Relaxed structures: Cu2InAlTe4

In Cu2InAlTe4, a fraction x of the Cu atoms was replaced by Li. Every composition used one cell of 8 atoms with 2 of these sites, and the atoms and the lattice relaxed.

Cu2InAlTe4 (I-4), relaxed in BEEF-vdW (VASP):
{"group": "I-4", "cell": {"a": 6.245, "c": 12.466}, "sites": [["Al", "2c", 0, 0.5, 0.25], ["Cu", "2a", 0, 0, 0], ["Cu", "2d", 0, 0.5, 0.75], ["In", "2b", 0, 0, 0.5], ["Te", "8g", 0.2313, 0.2356, 0.8691]]}

Cu2InAlTe4 (I-4), relaxed in HSE12 (our DFT code):
{"group": "I-4", "cell": {"a": 6.156, "c": 12.254}, "sites": [["Al", "2c", 0, 0.5, 0.25], ["Cu", "2a", 0, 0, 0], ["Cu", "2d", 0, 0.5, 0.75], ["In", "2b", 0, 0, 0.5], ["Te", "8g", 0.2357, 0.2373, 0.8698]]}

Cu2InAlTe4 (I-4), relaxed in optB88-vdW (SIESTA):
{"group": "I-4", "cell": {"a": 6.204, "c": 12.414}, "sites": [["Al", "2c", 0, 0.5, 0.25], ["Cu", "2a", 0, 0, 0], ["Cu", "2d", 0, 0.5, 0.75], ["In", "2b", 0, 0, 0.5], ["Te", "8g", 0.2279, 0.2364, 0.8692]]}

LiCuInAlTe4 (I-4), relaxed in PBEsol (our DFT code):
{"group": "I-4", "cell": {"a": 6.133, "c": 12.459}, "sites": [["Al", "2c", 0, 0.5, 0.25], ["Cu", "2d", 0, 0.5, 0.75], ["In", "2b", 0, 0, 0.5], ["Li", "2a", 0, 0, 0], ["Te", "8g", 0.2363, 0.246, 0.8655]]}

LiCuInAlTe4 (I-4), relaxed in BEEF-vdW (VASP):
{"group": "I-4", "cell": {"a": 6.285, "c": 12.67}, "sites": [["Al", "2c", 0, 0.5, 0.25], ["Cu", "2d", 0, 0.5, 0.75], ["In", "2b", 0, 0, 0.5], ["Li", "2a", 0, 0, 0], ["Te", "8g", 0.2397, 0.2414, 0.8662]]}

LiCuInAlTe4 (I-4), relaxed in HSE12 (our DFT code):
{"group": "I-4", "cell": {"a": 6.217, "c": 12.423}, "sites": [["Al", "2c", 0, 0.5, 0.25], ["Cu", "2d", 0, 0.5, 0.75], ["In", "2b", 0, 0, 0.5], ["Li", "2a", 0, 0, 0], ["Te", "8g", 0.2437, 0.7555, 0.1333]]}

LiCuInAlTe4 (I-4), relaxed in optB88-vdW (SIESTA):
{"group": "I-4", "cell": {"a": 6.234, "c": 12.669}, "sites": [["Al", "2c", 0, 0.5, 0.25], ["Cu", "2d", 0, 0.5, 0.75], ["In", "2b", 0, 0, 0.5], ["Li", "2a", 0, 0, 0], ["Te", "8g", 0.2364, 0.2426, 0.8661]]}

Li2InAlTe4 (I-4), relaxed in HSE06 (our DFT code):
{"group": "I-4", "cell": {"a": 6.423, "c": 12.237}, "sites": [["Al", "2c", 0, 0.5, 0.25], ["In", "2b", 0, 0, 0.5], ["Li", "2a", 0, 0, 0], ["Li", "2d", 0, 0.5, 0.75], ["Te", "8g", 0.2366, 0.7431, 0.1306]]}

Li2InAlTe4 (I-4), relaxed in HSE12 (our DFT code):
{"group": "I-4", "cell": {"a": 6.414, "c": 12.212}, "sites": [["Al", "2c", 0, 0.5, 0.25], ["In", "2b", 0, 0, 0.5], ["Li", "2a", 0, 0, 0], ["Li", "2d", 0, 0.5, 0.75], ["Te", "8g", 0.2368, 0.7427, 0.1305]]}
